Relaxed structures from a DFT study of one Ni atom on free-standing monolayer 1H-MoS2 with one S vacancy in the upper face, at 2% biaxial tension

They can include metastable forms and reference structures, such as a clean host or a free molecule. Learned potentials proposed many of the starting structures, and made any amorphous part.

A slab (Mo27NiS53, net moment 2 μB), relaxed in r2SCAN+rVV10:
81
Lattice="14.5613 8.407 0 -14.5613 8.407 0 0 0 17" pbc="T T F"
Ni 1.661 0.96 6.456
S -1.646 2.791 7.41
S 4.858 2.805 7.449
S 1.619 2.861 7.351
S -0.013 5.618 7.449
S -11.275 8.379 7.351
S 11.326 8.432 7.414
S 14.53 8.389 7.357
S -1.596 14 7.415
S 1.594 13.993 7.411
S 4.858 13.994 7.449
S -6.473 5.603 7.468
S -3.245 5.604 7.464
S 3.24 5.612 7.46
S 6.473 5.609 7.464
S 9.711 5.607 7.451
S -8.081 8.407 7.46
S -4.853 8.406 7.473
S -1.624 8.41 7.469
S 1.615 8.408 7.469
S 4.853 8.409 7.473
S 8.09 8.411 7.464
S -6.467 11.208 7.464
S -3.233 11.209 7.464
S -0.004 11.201 7.463
S 3.231 11.202 7.465
S 6.471 11.203 7.47
S 9.698 11.21 7.463
Mo -1.587 0.919 8.916
Mo 1.57 0.907 8.929
Mo -0.024 3.715 8.948
Mo 3.205 14.937 8.948
Mo 0.002 14.98 8.917
Mo -3.237 3.724 8.988
Mo 3.238 3.727 8.978
Mo 6.471 3.736 8.993
Mo -8.099 6.539 8.994
Mo -4.856 6.536 9.007
Mo -1.624 6.536 8.999
Mo 1.613 6.531 8.994
Mo 4.852 6.537 9.004
Mo 8.098 6.542 8.996
Mo 11.358 6.558 8.955
Mo -9.715 9.348 8.978
Mo -6.474 9.341 9.004
Mo -3.236 9.346 9.008
Mo -0.004 9.341 9.005
Mo 3.232 9.341 9.008
Mo 6.475 9.339 9.008
Mo 9.721 9.341 8.991
Mo -4.847 12.15 8.995
Mo 1.606 12.149 8.988
Mo 4.848 12.14 8.999
Mo 8.087 12.141 9.005
Mo -1.612 12.156 8.992
S -1.58 2.735 10.487
S 1.567 2.733 10.464
S 4.841 2.795 10.521
S -6.483 5.606 10.539
S -3.232 5.588 10.536
S -0.006 5.572 10.514
S 3.226 5.586 10.53
S 6.478 5.602 10.534
S 9.742 5.625 10.513
S -11.411 8.398 10.464
S -8.111 8.408 10.529
S -4.857 8.408 10.544
S -1.62 8.403 10.542
S 1.613 8.397 10.539
S 4.853 8.405 10.544
S 8.108 8.404 10.537
S 11.41 8.404 10.492
S -6.471 11.216 10.533
S -3.23 11.227 10.537
S -0.002 11.22 10.535
S 3.223 11.221 10.537
S 6.467 11.21 10.542
S 9.716 11.202 10.535
S 4.822 14.023 10.515
S -1.579 14.086 10.493
S 1.579 14.078 10.488

A slab (Mo27NiS53, net moment 2 μB), relaxed in r2SCAN+rVV10:
81
Lattice="14.5613 8.407 0 -14.5613 8.407 0 0 0 17" pbc="T T F"
Ni -0.001 1.906 6.633
S -1.78 2.823 7.099
S 1.778 2.823 7.099
S -0.001 16.688 7.094
S -0.001 5.639 7.221
S -11.289 8.406 7.184
S 11.287 8.406 7.184
S -1.607 13.975 7.221
S 1.605 13.975 7.221
S -6.482 5.61 7.289
S -3.267 5.627 7.266
S 3.265 5.627 7.266
S 6.48 5.61 7.289
S -8.08 8.41 7.281
S -4.86 8.414 7.295
S -1.625 8.418 7.278
S 1.623 8.418 7.278
S 4.858 8.414 7.295
S 8.078 8.41 7.281
S -9.663 11.218 7.273
S -6.461 11.209 7.292
S -3.236 11.203 7.285
S -0.001 11.2 7.279
S 3.234 11.203 7.285
S 6.459 11.209 7.292
S 9.661 11.218 7.273
S -4.862 14.004 7.268
S 4.86 14.004 7.267
Mo -12.939 9.295 8.643
Mo 12.937 9.295 8.643
Mo -0.001 3.724 8.674
Mo -0.001 14.956 8.716
Mo -3.264 3.74 8.784
Mo 3.262 3.74 8.784
Mo -8.102 6.545 8.819
Mo -4.863 6.543 8.824
Mo -1.623 6.534 8.791
Mo 1.62 6.534 8.791
Mo 4.861 6.543 8.824
Mo 8.1 6.545 8.819
Mo 11.352 6.552 8.755
Mo -9.718 9.341 8.794
Mo -6.475 9.345 8.832
Mo -3.236 9.343 8.827
Mo -0.001 9.338 8.818
Mo 3.234 9.343 8.827
Mo 6.473 9.345 8.832
Mo 9.716 9.341 8.794
Mo -8.075 12.147 8.825
Mo -4.843 12.147 8.822
Mo -1.612 12.146 8.808
Mo 1.609 12.146 8.807
Mo 4.841 12.147 8.821
Mo 8.072 12.147 8.825
Mo 3.208 14.959 8.755
S -1.566 2.723 10.197
S 1.564 2.723 10.197
S -4.847 2.799 10.341
S 4.845 2.798 10.341
S -0.001 5.545 10.286
S -9.752 5.63 10.332
S -3.227 5.589 10.338
S 3.225 5.589 10.339
S 9.749 5.63 10.332
S -11.429 8.41 10.278
S -1.614 8.387 10.349
S 1.612 8.387 10.349
S 11.426 8.41 10.278
S -1.581 14.086 10.296
S 1.579 14.086 10.296
S -6.486 5.611 10.362
S 6.484 5.611 10.362
S -8.118 8.412 10.354
S -4.855 8.408 10.367
S 4.853 8.408 10.367
S 8.116 8.413 10.354
S -6.461 11.217 10.366
S -3.224 11.222 10.359
S -0.001 11.213 10.352
S 3.221 11.221 10.359
S 6.459 11.217 10.366

A slab (Mo27NiS53, net moment 2 μB), relaxed in r2SCAN+rVV10:
81
Lattice="14.5613 8.407 0 -14.5613 8.407 0 0 0 17" pbc="T T F"
S -0.001 0 6.922
S -1.631 2.812 6.922
S 1.629 2.812 6.921
S -11.312 8.412 6.921
S 11.31 8.413 6.922
S -1.622 13.996 6.921
S 1.62 13.996 6.921
S -4.857 2.803 6.974
S 4.855 2.803 6.975
S -9.703 5.601 6.968
S -6.471 5.605 6.98
S -3.24 5.606 6.976
S -0.001 5.611 6.968
S 3.237 5.606 6.976
S 6.468 5.604 6.98
S 9.701 5.601 6.968
S -8.088 8.408 6.976
S -4.855 8.407 6.985
S -1.62 8.409 6.98
S 1.618 8.409 6.98
S 4.852 8.407 6.985
S 8.086 8.408 6.976
S -6.474 11.207 6.98
S -3.237 11.206 6.976
S -0.001 11.207 6.975
S 3.235 11.206 6.976
S 6.471 11.207 6.98
Mo -1.619 0.933 8.43
Mo 1.617 0.934 8.429
Mo -0.001 14.945 8.429
Mo -6.472 3.736 8.516
Mo -3.23 3.729 8.502
Mo -0.001 3.714 8.476
Mo 3.227 3.729 8.502
Mo 6.47 3.736 8.516
Mo -11.346 6.55 8.476
Mo -8.093 6.54 8.511
Mo -4.853 6.536 8.519
Mo -1.619 6.535 8.511
Mo 1.617 6.535 8.511
Mo 4.851 6.536 8.519
Mo 8.091 6.54 8.511
Mo 11.344 6.55 8.476
Mo -9.719 9.338 8.502
Mo -6.476 9.341 8.519
Mo -3.236 9.344 8.519
Mo -0.001 9.341 8.516
Mo 3.233 9.343 8.519
Mo 6.473 9.341 8.519
Mo 9.716 9.338 8.502
Mo -4.852 12.145 8.511
Mo 4.85 12.144 8.511
Mo -1.616 12.153 8.502
Mo 1.614 12.153 8.502
S -1.583 2.744 10.01
S 1.581 2.744 10.01
S -4.846 2.797 10.042
S 4.843 2.797 10.042
S -9.731 5.617 10.032
S -3.23 5.592 10.048
S -0.001 5.579 10.032
S 3.227 5.592 10.048
S 9.729 5.617 10.031
S -11.395 8.404 10.01
S -8.105 8.406 10.048
S 8.103 8.406 10.048
S 11.392 8.404 10.01
S -3.23 11.222 10.048
S -0.001 11.22 10.042
S 3.228 11.222 10.048
S -1.587 14.072 10.01
S 1.585 14.072 10.01
S -6.477 5.604 10.052
S 6.474 5.604 10.052
S -4.855 8.407 10.055
S -1.617 8.403 10.052
S 1.615 8.403 10.052
S 4.853 8.407 10.055
S -6.471 11.212 10.052
S 6.469 11.212 10.052
Ni 0.001 16.811 10.079

A slab (Mo27NiS53, net moment 2 μB), relaxed in r2SCAN+rVV10:
81
Lattice="14.5613 8.407 0 -14.5613 8.407 0 0 0 17" pbc="T T F"
S -11.349 8.433 6.644
S 1.583 14.017 6.644
S -0.021 0.011 6.675
S 1.631 2.783 6.654
S 4.858 2.804 6.674
S -9.721 5.611 6.675
S -6.475 5.606 6.704
S -3.24 5.575 6.727
S -0.004 5.6 6.685
S 3.243 5.604 6.677
S 6.48 5.613 6.687
S 9.709 5.609 6.685
S -8.099 8.411 6.678
S -4.856 8.395 6.694
S -1.622 8.395 6.687
S 1.621 8.407 6.678
S 4.863 8.413 6.693
S 8.112 8.424 6.727
S -6.471 11.205 6.678
S -3.232 11.202 6.677
S 0 11.204 6.674
S 3.227 11.214 6.678
S 6.469 11.21 6.704
S -1.596 14.009 6.654
S -4.846 2.797 6.786
S -1.646 2.756 6.759
S 11.35 8.453 6.759
Mo 1.587 0.919 8.173
Mo 0.027 3.719 8.204
Mo 3.242 3.727 8.209
Mo -6.502 3.753 8.25
Mo -4.858 6.541 8.246
Mo -1.615 6.535 8.236
Mo 1.624 6.538 8.213
Mo 4.853 6.537 8.222
Mo 8.093 6.537 8.236
Mo -11.365 6.561 8.184
Mo -8.109 6.551 8.22
Mo -9.726 9.345 8.208
Mo -6.48 9.341 8.219
Mo -3.236 9.341 8.222
Mo 0.001 9.339 8.215
Mo 3.231 9.347 8.219
Mo 6.467 9.342 8.246
Mo -8.088 12.142 8.215
Mo -4.851 12.137 8.213
Mo -1.607 12.141 8.209
Mo 1.604 12.156 8.208
Mo 4.832 12.153 8.22
Mo -3.208 14.93 8.204
Mo -0.002 14.979 8.173
Mo -1.537 0.886 8.28
Mo -3.235 3.749 8.311
Mo 9.696 9.333 8.311
S 1.617 2.752 9.73
S -9.75 5.628 9.738
S 0.023 5.598 9.747
S -11.399 8.404 9.726
S -9.708 11.206 9.749
S 0.002 11.21 9.749
S -4.838 13.994 9.747
S -1.575 14.036 9.73
S 1.583 14.075 9.726
S -6.504 5.634 9.773
S -3.228 5.632 9.804
S 3.233 5.595 9.751
S 6.468 5.597 9.759
S -8.114 8.416 9.753
S -4.859 8.42 9.765
S -1.614 8.413 9.759
S 1.618 8.406 9.751
S 4.839 8.404 9.765
S 8.069 8.385 9.804
S -6.471 11.208 9.751
S -3.229 11.215 9.751
S 3.215 11.224 9.753
S 6.429 11.221 9.773
S -1.444 2.798 9.867
S -4.957 2.861 9.894
S 11.415 8.257 9.867
Ni -3.204 1.85 10.356

A slab (Mo27NiS53), relaxed in r2SCAN+rVV10:
81
Lattice="14.5613 8.407 0 -14.5613 8.407 0 0 0 17" pbc="T T F"
Ni -0.001 0.017 6.921
S -6.477 5.622 6.948
S 6.475 5.622 6.948
S -4.855 8.424 6.945
S -1.617 8.421 6.948
S 1.615 8.421 6.948
S 4.853 8.424 6.945
S -6.471 11.23 6.948
S 6.469 11.23 6.948
S -4.846 2.814 6.958
S -1.583 2.761 6.99
S 1.581 2.761 6.99
S 4.843 2.814 6.958
S -9.731 5.635 6.969
S -3.23 5.61 6.952
S -0.001 5.596 6.968
S 3.227 5.61 6.952
S 9.729 5.635 6.969
S -11.394 8.422 6.99
S -8.105 8.424 6.952
S 8.103 8.424 6.952
S 11.392 8.422 6.99
S -3.23 11.239 6.952
S -0.001 11.238 6.958
S 3.228 11.239 6.952
S -1.587 14.089 6.989
S 1.585 14.089 6.989
Mo -3.229 3.746 8.497
Mo -0.001 3.731 8.524
Mo 3.227 3.746 8.497
Mo -6.472 3.753 8.484
Mo 6.47 3.753 8.484
Mo -11.346 6.567 8.524
Mo -8.093 6.558 8.489
Mo -4.853 6.553 8.481
Mo -1.619 6.553 8.489
Mo 1.617 6.553 8.489
Mo 4.851 6.553 8.481
Mo 8.091 6.558 8.489
Mo 11.344 6.567 8.523
Mo -9.719 9.356 8.498
Mo -6.476 9.358 8.482
Mo -3.235 9.361 8.481
Mo -0.001 9.359 8.485
Mo 3.233 9.361 8.481
Mo 6.474 9.358 8.481
Mo 9.717 9.356 8.498
Mo -4.852 12.162 8.489
Mo -1.616 12.171 8.498
Mo 1.614 12.171 8.498
Mo 4.85 12.162 8.489
Mo -1.619 0.952 8.571
Mo 1.617 0.951 8.571
Mo -0.001 14.964 8.569
S -4.857 2.821 10.025
S 4.855 2.821 10.025
S -9.703 5.619 10.032
S -6.47 5.622 10.02
S -3.24 5.623 10.024
S -0.001 5.628 10.032
S 3.237 5.623 10.024
S 6.468 5.622 10.02
S 9.701 5.619 10.032
S -8.088 8.426 10.024
S -4.855 8.424 10.015
S -1.62 8.426 10.021
S 1.618 8.426 10.02
S 4.853 8.424 10.015
S 8.086 8.426 10.024
S -6.474 11.225 10.02
S -3.237 11.224 10.024
S -0.001 11.224 10.026
S 3.235 11.224 10.024
S 6.472 11.224 10.02
S -0.001 0.017 10.078
S -1.631 2.83 10.079
S 1.629 2.83 10.078
S -11.312 8.43 10.079
S 11.31 8.43 10.079
S -1.621 14.014 10.078
S 1.619 14.014 10.078

A slab (Mo27NiS53, net moment 2 μB), relaxed in r2SCAN+rVV10:
81
Lattice="14.5613 8.407 0 -14.5613 8.407 0 0 0 17" pbc="T T F"
S -14.306 8.274 6.593
S 1.915 13.825 6.615
S 11.128 8.243 6.731
S -9.548 5.558 6.841
S -11.224 8.418 6.828
S -5.036 13.904 6.829
S -1.627 14.063 6.779
S -6.397 5.622 6.934
S 6.397 5.571 6.942
S 4.862 8.349 6.932
S -8.061 8.418 6.925
S 1.617 8.381 6.939
S 8.059 8.392 6.917
S 3.334 11.11 6.858
S -6.519 11.192 6.94
S -3.226 11.237 6.908
S 0.009 11.199 6.86
S 6.547 11.181 6.911
S 1.532 2.777 7.005
S 4.804 2.806 6.96
S -4.78 2.861 6.99
S -0.028 5.577 7.046
S 3.187 5.562 6.976
S -3.212 5.668 7.009
S -1.613 8.432 6.955
S -4.838 8.457 6.951
S -1.665 2.766 7.244
Mo 13.051 7.974 8.128
Mo 0.418 14.783 8.106
Mo 11.055 6.442 8.342
Mo -11.207 6.483 8.31
Mo -12.897 9.165 8.323
Mo 1.711 12.095 8.336
Mo -8.035 6.533 8.442
Mo 9.683 9.352 8.426
Mo 4.913 12.112 8.406
Mo -1.577 12.223 8.368
Mo 3.188 3.696 8.519
Mo 6.433 3.72 8.491
Mo -6.442 3.756 8.481
Mo 4.818 6.505 8.496
Mo 8.031 6.502 8.456
Mo -4.844 6.614 8.504
Mo -1.617 6.62 8.545
Mo 1.615 6.551 8.517
Mo -9.706 9.32 8.458
Mo 3.265 9.312 8.45
Mo 6.477 9.316 8.459
Mo -6.479 9.354 8.481
Mo -3.218 9.408 8.48
Mo 0.016 9.383 8.455
Mo -4.886 12.137 8.455
Mo -3.245 3.893 8.64
Mo -0.048 3.767 8.664
Ni -1.858 1.619 9.038
S -1.445 14.376 9.707
S 1.755 13.99 9.849
S -9.664 5.579 9.927
S -11.364 8.283 9.923
S 11.362 8.438 9.918
S 3.276 11.204 9.94
S 0.036 11.311 9.919
S 1.586 2.59 10.008
S -6.459 5.627 10.017
S 6.434 5.587 10.026
S 9.625 5.569 10.019
S -8.097 8.388 10.001
S 4.86 8.393 10.01
S 8.099 8.396 9.981
S -4.846 8.49 10.029
S -1.595 8.517 10.036
S 1.63 8.456 10.01
S -9.738 11.168 10.029
S -6.489 11.207 10.017
S 6.483 11.201 9.984
S 9.667 11.201 10.042
S -3.169 11.323 9.967
S 3.208 5.575 10.054
S 0.021 5.711 10.098
S -3.268 5.791 10.106
S -1.669 3.235 10.407

A slab (Mo27NiS53, net moment 2 μB), relaxed in r2SCAN+rVV10:
81
Lattice="14.5613 8.407 0 -14.5613 8.407 0 0 0 17" pbc="T T F"
S 1.632 2.828 6.949
S -11.196 8.355 6.904
S 1.727 13.925 6.905
S -4.925 2.842 6.996
S -1.695 2.86 7.014
S -9.651 5.572 6.975
S -6.465 5.626 7
S -0.013 5.611 6.992
S 3.236 5.591 7.012
S 6.463 5.602 7.013
S 9.694 5.611 6.993
S -3.267 5.676 6.985
S -8.034 8.414 6.986
S -4.843 8.443 7.007
S -1.62 8.415 7.012
S 1.608 8.386 7.008
S 4.828 8.378 7.007
S 8.011 8.397 6.987
S 11.233 8.442 7.015
S -9.688 11.212 6.997
S -6.458 11.227 7.009
S -3.225 11.215 7.012
S 0.007 11.191 6.998
S 3.257 11.156 6.986
S 6.456 11.192 7
S -1.635 13.986 6.951
S 0.048 16.784 7.092
Mo -12.792 9.318 8.418
Mo 0.095 14.825 8.419
Mo 0.017 3.741 8.503
Mo 3.239 3.713 8.53
Mo -6.508 3.757 8.539
Mo -3.314 3.85 8.529
Mo -11.27 6.507 8.481
Mo -8.07 6.547 8.528
Mo -1.63 6.545 8.543
Mo 1.606 6.52 8.544
Mo 8.077 6.545 8.544
Mo -4.86 6.584 8.547
Mo -9.654 9.329 8.506
Mo 0.002 9.335 8.544
Mo 3.228 9.314 8.546
Mo 6.428 9.323 8.547
Mo -6.452 9.36 8.546
Mo 9.569 9.351 8.531
Ni 12.153 9.795 8.463
Mo -8.084 12.144 8.544
Mo 1.655 12.103 8.507
Mo 4.855 12.121 8.529
Mo -4.844 12.162 8.546
Mo -1.597 12.151 8.531
Mo -3.234 14.928 8.505
Mo 4.841 6.524 8.554
Mo -3.23 9.358 8.553
Mo -0.459 0.266 9.343
S -1.646 2.779 9.99
S -11.3 8.367 10.022
S 11.33 8.442 9.992
S 1.666 14.008 10.022
S 1.581 2.725 10.052
S -4.911 2.835 10.064
S -9.692 5.595 10.051
S -6.48 5.626 10.077
S -0.014 5.575 10.071
S 3.221 5.572 10.081
S 6.469 5.597 10.086
S 9.724 5.629 10.072
S -3.26 5.661 10.095
S -8.071 8.411 10.072
S -4.85 8.44 10.093
S -1.613 8.412 10.085
S 1.607 8.386 10.084
S 4.826 8.386 10.094
S 8.027 8.399 10.096
S -9.702 11.187 10.065
S -6.46 11.228 10.084
S -3.215 11.237 10.081
S 0.021 11.214 10.064
S 3.241 11.19 10.073
S 6.448 11.205 10.078
S -1.571 14.081 10.052
